Relaxed crystal structures

Mg3Al4Rh(HPO4)4(PO4)4·8H2O (P1), relaxed in r2SCAN:
{"group": "P1", "cell": {"a": 9.226, "b": 10.134, "c": 9.328, "alpha": 99.5, "beta": 65.42, "gamma": 81.54}, "sites": [["Rh", "1a", 0.3316, 0.347, 0.6663], ["Mg", "1a", 0.9233, 0.6497, 0.5845], ["Mg", "1a", 0.8374, 0.3477, 0.1684], ["Mg", "1a", 0.4236, 0.6539, 0.0833], ["Al", "1a", 0.7769, 0.1266, 0.6769], ["Al", "1a", 0.9285, 0.8764, 0.0277], ["Al", "1a", 0.2805, 0.1261, 0.1827], ["Al", "1a", 0.4299, 0.8735, 0.5301], ["H", "1a", 0.9612, 0.164, 0.8899], ["H", "1a", 0.639, 0.8274, 0.7216], ["H", "1a", 0.3469, 0.8234, 0.9166], ["H", "1a", 0.163, 0.1699, 0.6063], ["H", "1a", 0.3678, 0.6772, 0.8135], ["H", "1a", 0.0551, 0.3148, 0.6317], ["H", "1a", 0.7637, 0.4933, 0.9623], ["H", "1a", 0.7205, 0.5054, 0.5063], ["H", "1a", 0.6195, 0.212, 0.4136], ["H", "1a", 0.6582, 0.7946, 0.8717], ["H", "1a", 0.4696, 0.1707, 0.3923], ["H", "1a", 0.1357, 0.8306, 0.2181], ["H", "1a", 0.8412, 0.8262, 0.42], ["H", "1a", 0.6705, 0.1718, 0.0933], ["H", "1a", 0.8558, 0.6825, 0.3182], ["H", "1a", 0.5537, 0.3112, 0.1224], ["H", "1a", 0.2654, 0.4968, 0.4467], ["H", "1a", 0.225, 0.5045, 0.0051], ["H", "1a", 0.1148, 0.1933, 0.9122], ["H", "1a", 0.155, 0.7937, 0.367], ["P", "1a", 0.5624, 0.9241, 0.1838], ["P", "1a", 0.9269, 0.0815, 0.3141], ["P", "1a", 0.6585, 0.4395, 0.7309], ["P", "1a", 0.9857, 0.5652, 0.9025], ["P", "1a", 0.0629, 0.9211, 0.6768], ["P", "1a", 0.4264, 0.0727, 0.8209], ["P", "1a", 0.1625, 0.434, 0.2257], ["P", "1a", 0.4902, 0.5668, 0.3962], ["O", "1a", 0.5609, 0.8877, 0.338], ["O", "1a", 0.0836, 0.1181, 0.3107], ["O", "1a", 0.3427, 0.7291, 0.9212], ["O", "1a", 0.1669, 0.2621, 0.591], ["O", "1a", 0.503, 0.4301, 0.7201], ["O", "1a", 0.9734, 0.5787, 0.7505], ["O", "1a", -0.0035, 0.1948, 0.9712], ["O", "1a", 0.7199, 0.7965, 0.7574], ["O", "1a", 0.6295, 0.5222, 0.8953], ["O", "1a", 0.6576, 0.4872, 0.3658], ["O", "1a", 0.9278, 0.0553, 0.7287], ["O", "1a", 0.4819, 0.939, 0.6834], ["O", "1a", 0.5458, 0.8091, 0.0727], ["O", "1a", 0.8157, 0.1992, 0.3025], ["O", "1a", 0.8574, 0.4799, -0.0078], ["O", "1a", 0.7571, 0.5146, 0.5947], ["O", "1a", 0.8373, 0.0381, 0.4744], ["O", "1a", 0.7249, 0.9668, 0.0931], ["O", "1a", 0.7806, 0.2989, 0.6868], ["O", "1a", 0.9354, 0.704, 0.03], ["O", "1a", 0.056, 0.8871, 0.8336], ["O", "1a", 0.5836, 0.1148, 0.8088], ["O", "1a", 0.8399, 0.7314, 0.4236], ["O", "1a", 0.6653, 0.2688, 0.0974], ["O", "1a", 0.0154, 0.4121, 0.2042], ["O", "1a", 0.4805, 0.5919, 0.2465], ["O", "1a", 0.5085, 0.1958, 0.473], ["O", "1a", 0.2162, 0.7985, 0.2536], ["O", "1a", 0.1237, 0.5185, 0.393], ["O", "1a", 0.1555, 0.4908, 0.8739], ["O", "1a", 0.4261, 0.0589, 0.243], ["O", "1a", 0.9826, 0.9481, 0.1766], ["O", "1a", 0.0484, 0.8034, 0.5669], ["O", "1a", 0.3052, 0.1851, 0.8159], ["O", "1a", 0.3606, 0.4806, 0.4736], ["O", "1a", 0.2604, 0.5127, 0.0944], ["O", "1a", 0.3481, 0.0279, 0.9823], ["O", "1a", 0.2267, 0.9629, 0.5895], ["O", "1a", 0.2897, 0.2971, 0.1858], ["O", "1a", 0.439, 0.7015, 0.531]]}

Mg3Al4Ir(HPO4)4(PO4)4·8H2O (P1), relaxed in r2SCAN:
{"group": "P1", "cell": {"a": 9.22, "b": 10.171, "c": 9.373, "alpha": 99.94, "beta": 65.63, "gamma": 81.58}, "sites": [["Ir", "1a", 0.3342, 0.3488, 0.6686], ["Mg", "1a", 0.9245, 0.6484, 0.5844], ["Mg", "1a", 0.8384, 0.3472, 0.1672], ["Mg", "1a", 0.4242, 0.6551, 0.0823], ["Al", "1a", 0.774, 0.1259, 0.6738], ["Al", "1a", 0.9268, 0.8781, 0.0271], ["Al", "1a", 0.2815, 0.1257, 0.182], ["Al", "1a", 0.4272, 0.8725, 0.5303], ["H", "1a", 0.9564, 0.1634, 0.8903], ["H", "1a", 0.64, 0.8245, 0.7228], ["H", "1a", 0.3472, 0.8216, 0.9157], ["H", "1a", 0.1647, 0.1713, 0.6175], ["H", "1a", 0.3666, 0.6734, 0.817], ["H", "1a", 0.0631, 0.3184, 0.6374], ["H", "1a", 0.7655, 0.4941, 0.9611], ["H", "1a", 0.7215, 0.5051, 0.5043], ["H", "1a", 0.6225, 0.2122, 0.4117], ["H", "1a", 0.6583, 0.7939, 0.8733], ["H", "1a", 0.4712, 0.1708, 0.3928], ["H", "1a", 0.1358, 0.8305, 0.218], ["H", "1a", 0.8416, 0.8211, 0.4164], ["H", "1a", 0.6697, 0.173, 0.0958], ["H", "1a", 0.8461, 0.6758, 0.3256], ["H", "1a", 0.5508, 0.3116, 0.1281], ["H", "1a", 0.2714, 0.4953, 0.4365], ["H", "1a", 0.2245, 0.5054, 0.0068], ["H", "1a", 0.1121, 0.1884, 0.9126], ["H", "1a", 0.1532, 0.7934, 0.3668], ["P", "1a", 0.5602, 0.9255, 0.1868], ["P", "1a", 0.928, 0.0821, 0.3121], ["P", "1a", 0.6562, 0.4419, 0.7294], ["P", "1a", 0.9868, 0.566, 0.9009], ["P", "1a", 0.0594, 0.9221, 0.6766], ["P", "1a", 0.4251, 0.0679, 0.8214], ["P", "1a", 0.1638, 0.4331, 0.2237], ["P", "1a", 0.4951, 0.567, 0.3884], ["O", "1a", 0.5576, 0.8891, 0.3404], ["O", "1a", 0.0845, 0.1188, 0.3095], ["O", "1a", 0.3397, 0.7289, 0.9235], ["O", "1a", 0.1727, 0.2616, 0.5979], ["O", "1a", 0.4972, 0.4408, 0.7209], ["O", "1a", 0.9773, 0.5754, 0.7473], ["O", "1a", -0.0074, 0.1937, 0.9709], ["O", "1a", 0.7204, 0.7941, 0.7592], ["O", "1a", 0.6302, 0.5245, 0.8922], ["O", "1a", 0.6629, 0.4909, 0.3617], ["O", "1a", 0.9252, 0.0564, 0.7263], ["O", "1a", 0.4798, 0.9337, 0.6848], ["O", "1a", 0.5443, 0.8111, 0.0743], ["O", "1a", 0.8167, 0.2001, 0.3016], ["O", "1a", 0.8602, 0.4798, -0.0112], ["O", "1a", 0.7579, 0.5132, 0.5927], ["O", "1a", 0.8386, 0.0383, 0.4705], ["O", "1a", 0.7223, 0.9685, 0.0982], ["O", "1a", 0.7715, 0.2987, 0.6855], ["O", "1a", 0.9335, 0.706, 0.0268], ["O", "1a", 0.0501, 0.8894, 0.8336], ["O", "1a", 0.5825, 0.112, 0.8048], ["O", "1a", 0.8372, 0.7284, 0.4262], ["O", "1a", 0.6637, 0.2696, 0.0988], ["O", "1a", 0.0173, 0.4112, 0.2007], ["O", "1a", 0.49, 0.5936, 0.2382], ["O", "1a", 0.5116, 0.1965, 0.4721], ["O", "1a", 0.2152, 0.7976, 0.2542], ["O", "1a", 0.124, 0.518, 0.3909], ["O", "1a", 0.1562, 0.4942, 0.8763], ["O", "1a", 0.424, 0.0602, 0.2463], ["O", "1a", 0.9845, 0.9493, 0.1736], ["O", "1a", 0.0459, 0.804, 0.5663], ["O", "1a", 0.3, 0.1778, 0.819], ["O", "1a", 0.3714, 0.4754, 0.4553], ["O", "1a", 0.2625, 0.5111, 0.094], ["O", "1a", 0.3523, 0.0244, 0.9827], ["O", "1a", 0.2238, 0.963, 0.5916], ["O", "1a", 0.2903, 0.2962, 0.1845], ["O", "1a", 0.4364, 0.7005, 0.5265]]}

AgMg3Al4(HPO4)4(PO4)4·8H2O (P1), relaxed in r2SCAN:
{"group": "P1", "cell": {"a": 9.309, "b": 10.166, "c": 9.329, "alpha": 98.93, "beta": 65.1, "gamma": 80.93}, "sites": [["Ag", "1a", 0.3242, 0.3485, 0.6668], ["Mg", "1a", 0.9261, 0.651, 0.5851], ["Mg", "1a", 0.8389, 0.3499, 0.1691], ["Mg", "1a", 0.4264, 0.6544, 0.0837], ["Al", "1a", 0.7769, 0.1271, 0.6766], ["Al", "1a", 0.9242, 0.8767, 0.0304], ["Al", "1a", 0.2792, 0.1267, 0.1821], ["Al", "1a", 0.4271, 0.8727, 0.5316], ["H", "1a", 0.961, 0.1692, 0.8883], ["H", "1a", 0.6401, 0.8281, 0.7191], ["H", "1a", 0.351, 0.8186, 0.9097], ["H", "1a", 0.1616, 0.1558, 0.5773], ["H", "1a", 0.3791, 0.6693, 0.8113], ["H", "1a", 0.0413, 0.291, 0.6015], ["H", "1a", 0.7632, 0.4948, 0.9633], ["H", "1a", 0.7297, 0.5064, 0.5086], ["H", "1a", 0.6172, 0.2083, 0.4077], ["H", "1a", 0.6587, 0.7962, 0.8701], ["H", "1a", 0.467, 0.1679, 0.3883], ["H", "1a", 0.1376, 0.8305, 0.2166], ["H", "1a", 0.8432, 0.8272, 0.4201], ["H", "1a", 0.6713, 0.1745, 0.0951], ["H", "1a", 0.8621, 0.6846, 0.3157], ["H", "1a", 0.5563, 0.3139, 0.1211], ["H", "1a", 0.2674, 0.4969, 0.4464], ["H", "1a", 0.2264, 0.5072, 0.0079], ["H", "1a", 0.1145, 0.1941, 0.9088], ["H", "1a", 0.1566, 0.7947, 0.366], ["P", "1a", 0.5605, 0.923, 0.1834], ["P", "1a", 0.9256, 0.0816, 0.3116], ["P", "1a", 0.6653, 0.441, 0.7325], ["P", "1a", 0.9808, 0.5686, 0.9088], ["P", "1a", 0.0609, 0.9197, 0.6779], ["P", "1a", 0.4265, 0.0734, 0.8175], ["P", "1a", 0.1623, 0.4347, 0.2275], ["P", "1a", 0.4906, 0.5672, 0.3985], ["O", "1a", 0.5571, 0.8857, 0.3381], ["O", "1a", 0.0821, 0.1174, 0.3034], ["O", "1a", 0.3487, 0.7252, 0.9184], ["O", "1a", 0.156, 0.2487, 0.5629], ["O", "1a", 0.5121, 0.435, 0.7203], ["O", "1a", 0.9714, 0.586, 0.7569], ["O", "1a", -0.0033, 0.1973, 0.9691], ["O", "1a", 0.7203, 0.7979, 0.7553], ["O", "1a", 0.6363, 0.5222, 0.8975], ["O", "1a", 0.6571, 0.4871, 0.3672], ["O", "1a", 0.9252, 0.0531, 0.7294], ["O", "1a", 0.481, 0.9396, 0.6817], ["O", "1a", 0.5476, 0.8084, 0.0709], ["O", "1a", 0.8135, 0.1992, 0.3006], ["O", "1a", 0.8546, 0.483, -0.0032], ["O", "1a", 0.7676, 0.5141, 0.5945], ["O", "1a", 0.8384, 0.04, 0.474], ["O", "1a", 0.7216, 0.9667, 0.0946], ["O", "1a", 0.7851, 0.2985, 0.6889], ["O", "1a", 0.9308, 0.7055, 0.0379], ["O", "1a", 0.0526, 0.8851, 0.8352], ["O", "1a", 0.5821, 0.1162, 0.8032], ["O", "1a", 0.8443, 0.732, 0.4221], ["O", "1a", 0.6668, 0.2708, 0.0971], ["O", "1a", 0.015, 0.4153, 0.2075], ["O", "1a", 0.4789, 0.5934, 0.2498], ["O", "1a", 0.508, 0.19, 0.4673], ["O", "1a", 0.2178, 0.7996, 0.2524], ["O", "1a", 0.1255, 0.5173, 0.3944], ["O", "1a", 0.1501, 0.4934, 0.8805], ["O", "1a", 0.4234, 0.0568, 0.2416], ["O", "1a", 0.9794, 0.9478, 0.1767], ["O", "1a", 0.0496, 0.8028, 0.5666], ["O", "1a", 0.3046, 0.1852, 0.8115], ["O", "1a", 0.3605, 0.4815, 0.4758], ["O", "1a", 0.2603, 0.5144, 0.097], ["O", "1a", 0.349, 0.0305, 0.9803], ["O", "1a", 0.2241, 0.9608, 0.5912], ["O", "1a", 0.2888, 0.2968, 0.1847], ["O", "1a", 0.4382, 0.701, 0.5337]]}

Mg3AuAl4(HPO4)4(PO4)4·8H2O (P1), relaxed in r2SCAN:
{"group": "P1", "cell": {"a": 9.272, "b": 10.243, "c": 9.405, "alpha": 100.02, "beta": 65.6, "gamma": 81.25}, "sites": [["Au", "1a", 0.3292, 0.3538, 0.675], ["Mg", "1a", 0.9281, 0.6486, 0.5848], ["Mg", "1a", 0.8413, 0.3484, 0.1665], ["Mg", "1a", 0.4263, 0.658, 0.0829], ["Al", "1a", 0.7714, 0.1263, 0.6713], ["Al", "1a", 0.9213, 0.8813, 0.0294], ["Al", "1a", 0.2819, 0.1265, 0.1818], ["Al", "1a", 0.4226, 0.8702, 0.5328], ["H", "1a", 0.9528, 0.1668, 0.8895], ["H", "1a", 0.6413, 0.822, 0.7233], ["H", "1a", 0.3515, 0.8172, 0.9115], ["H", "1a", 0.1612, 0.1649, 0.6032], ["H", "1a", 0.3771, 0.6656, 0.8188], ["H", "1a", 0.0515, 0.3073, 0.6274], ["H", "1a", 0.7647, 0.4973, 0.9626], ["H", "1a", 0.7319, 0.5046, 0.503], ["H", "1a", 0.6212, 0.2112, 0.4107], ["H", "1a", 0.6584, 0.7941, 0.8748], ["H", "1a", 0.4679, 0.1704, 0.3975], ["H", "1a", 0.1366, 0.8311, 0.2174], ["H", "1a", 0.8423, 0.8148, 0.4114], ["H", "1a", 0.6701, 0.1766, 0.1007], ["H", "1a", 0.838, 0.6691, 0.3329], ["H", "1a", 0.5509, 0.3146, 0.1345], ["H", "1a", 0.2805, 0.4928, 0.427], ["H", "1a", 0.2233, 0.5097, 0.0126], ["H", "1a", 0.1114, 0.1839, 0.9085], ["H", "1a", 0.1512, 0.7946, 0.367], ["P", "1a", 0.5559, 0.9273, 0.1917], ["P", "1a", 0.9281, 0.084, 0.3091], ["P", "1a", 0.66, 0.4463, 0.7287], ["P", "1a", 0.9826, 0.5704, 0.9049], ["P", "1a", 0.0544, 0.923, 0.6774], ["P", "1a", 0.4245, 0.0622, 0.8191], ["P", "1a", 0.1653, 0.433, 0.224], ["P", "1a", 0.5, 0.5669, 0.3828], ["O", "1a", 0.5516, 0.8902, 0.345], ["O", "1a", 0.0842, 0.1203, 0.3041], ["O", "1a", 0.3417, 0.7268, 0.9245], ["O", "1a", 0.1635, 0.2546, 0.5825], ["O", "1a", 0.5013, 0.4565, 0.7178], ["O", "1a", 0.9798, 0.5778, 0.7487], ["O", "1a", -0.0093, 0.196, 0.9684], ["O", "1a", 0.7207, 0.7915, 0.7603], ["O", "1a", 0.6352, 0.5278, 0.8909], ["O", "1a", 0.6679, 0.4948, 0.3586], ["O", "1a", 0.9218, 0.0573, 0.7244], ["O", "1a", 0.4779, 0.9255, 0.6866], ["O", "1a", 0.543, 0.8138, 0.0769], ["O", "1a", 0.8157, 0.2018, 0.3002], ["O", "1a", 0.8591, 0.4836, -0.0097], ["O", "1a", 0.7701, 0.5099, 0.589], ["O", "1a", 0.8405, 0.0412, 0.4672], ["O", "1a", 0.7165, 0.9713, 0.1059], ["O", "1a", 0.7643, 0.2996, 0.6881], ["O", "1a", 0.9269, 0.7104, 0.0296], ["O", "1a", 0.0409, 0.8915, 0.8354], ["O", "1a", 0.5809, 0.1088, 0.7958], ["O", "1a", 0.8381, 0.7244, 0.4271], ["O", "1a", 0.6646, 0.2717, 0.0995], ["O", "1a", 0.0194, 0.4127, 0.2007], ["O", "1a", 0.4974, 0.5955, 0.2331], ["O", "1a", 0.5125, 0.1938, 0.4734], ["O", "1a", 0.2144, 0.7978, 0.2547], ["O", "1a", 0.1265, 0.5171, 0.3909], ["O", "1a", 0.1505, 0.5002, 0.8853], ["O", "1a", 0.419, 0.0612, 0.2513], ["O", "1a", 0.9839, 0.9516, 0.1709], ["O", "1a", 0.0424, 0.8054, 0.5663], ["O", "1a", 0.2972, 0.1668, 0.8141], ["O", "1a", 0.3829, 0.4701, 0.4401], ["O", "1a", 0.2649, 0.5106, 0.0957], ["O", "1a", 0.3575, 0.0237, 0.9828], ["O", "1a", 0.2197, 0.9607, 0.5942], ["O", "1a", 0.2909, 0.2957, 0.1831], ["O", "1a", 0.4328, 0.6984, 0.5242]]}

Mg3Al4Hf(HPO4)4(PO4)4·8H2O (P1), relaxed in r2SCAN:
{"group": "P1", "cell": {"a": 9.106, "b": 10.307, "c": 9.245, "alpha": 98.41, "beta": 67.28, "gamma": 78.55}, "sites": [["Hf", "1a", 0.3956, 0.322, 0.656], ["Mg", "1a", 0.9314, 0.6561, 0.5854], ["Mg", "1a", 0.8422, 0.353, 0.1601], ["Mg", "1a", 0.4169, 0.6576, 0.0916], ["Al", "1a", 0.7162, 0.1554, 0.6647], ["Al", "1a", 0.9367, 0.8729, 0.0201], ["Al", "1a", 0.2713, 0.1256, 0.1825], ["Al", "1a", 0.4088, 0.873, 0.5401], ["H", "1a", 0.948, 0.1823, 0.8702], ["H", "1a", 0.6436, 0.8313, 0.7355], ["H", "1a", 0.3299, 0.8295, 0.9255], ["H", "1a", 0.177, 0.1669, 0.5833], ["H", "1a", 0.3735, 0.6836, 0.8166], ["H", "1a", 0.0872, 0.3208, 0.6107], ["H", "1a", 0.7737, 0.511, 0.9605], ["H", "1a", 0.7336, 0.5121, 0.5041], ["H", "1a", 0.6433, 0.1938, 0.3529], ["H", "1a", 0.6613, 0.7814, 0.8811], ["H", "1a", 0.4716, 0.172, 0.3475], ["H", "1a", 0.1304, 0.8378, 0.2224], ["H", "1a", 0.8354, 0.8306, 0.4243], ["H", "1a", 0.6479, 0.2236, 0.0411], ["H", "1a", 0.8436, 0.6896, 0.3278], ["H", "1a", 0.5528, 0.3774, 0.1227], ["H", "1a", 0.2705, 0.4869, 0.4639], ["H", "1a", 0.232, 0.4966, 0.0088], ["H", "1a", 0.1086, 0.2023, 0.8854], ["H", "1a", 0.1462, 0.7975, 0.3748], ["P", "1a", 0.5594, 0.9133, 0.1913], ["P", "1a", 0.9286, 0.0782, 0.3029], ["P", "1a", 0.6696, 0.4556, 0.7321], ["P", "1a", 1.0084, 0.559, 0.8946], ["P", "1a", 0.0355, 0.9392, 0.6764], ["P", "1a", 0.4244, 0.0645, 0.8229], ["P", "1a", 0.1637, 0.4337, 0.2325], ["P", "1a", 0.4867, 0.565, 0.4074], ["O", "1a", 0.5476, 0.8813, 0.3521], ["O", "1a", 0.0786, 0.119, 0.3128], ["O", "1a", 0.3324, 0.7353, 0.9273], ["O", "1a", 0.1939, 0.2576, 0.5821], ["O", "1a", 0.506, 0.4642, 0.7156], ["O", "1a", 0.9953, 0.5688, 0.7402], ["O", "1a", -0.0091, 0.2118, 0.9469], ["O", "1a", 0.7239, 0.7871, 0.7699], ["O", "1a", 0.632, 0.5368, 0.8986], ["O", "1a", 0.6624, 0.489, 0.3717], ["O", "1a", 0.8992, 0.0695, 0.7153], ["O", "1a", 0.4675, 0.9329, 0.6923], ["O", "1a", 0.5439, 0.7993, 0.0822], ["O", "1a", 0.8215, 0.1941, 0.273], ["O", "1a", 0.8652, 0.4976, -0.0021], ["O", "1a", 0.7687, 0.5241, 0.5954], ["O", "1a", 0.8323, 0.0394, 0.459], ["O", "1a", 0.7233, 0.9475, 0.1081], ["O", "1a", 0.7806, 0.3117, 0.6963], ["O", "1a", 0.9792, 0.6972, 0.0065], ["O", "1a", 0.0338, 0.9062, 0.8348], ["O", "1a", 0.583, 0.0864, 0.8282], ["O", "1a", 0.8349, 0.7373, 0.4298], ["O", "1a", 0.6537, 0.3078, 0.0968], ["O", "1a", 0.013, 0.4209, 0.2089], ["O", "1a", 0.4639, 0.5789, 0.258], ["O", "1a", 0.5216, 0.201, 0.4185], ["O", "1a", 0.2095, 0.7954, 0.2598], ["O", "1a", 0.1305, 0.5144, 0.3982], ["O", "1a", 0.1759, 0.4645, 0.8654], ["O", "1a", 0.4226, 0.0486, 0.237], ["O", "1a", 0.9981, 0.9464, 0.1634], ["O", "1a", 0.0355, 0.8142, 0.568], ["O", "1a", 0.3177, 0.1842, 0.7938], ["O", "1a", 0.3659, 0.4772, 0.4963], ["O", "1a", 0.2646, 0.5079, 0.1009], ["O", "1a", 0.3163, 0.0383, 0.9855], ["O", "1a", 0.2064, 0.9716, 0.592], ["O", "1a", 0.2875, 0.292, 0.1926], ["O", "1a", 0.427, 0.7007, 0.5362]]}
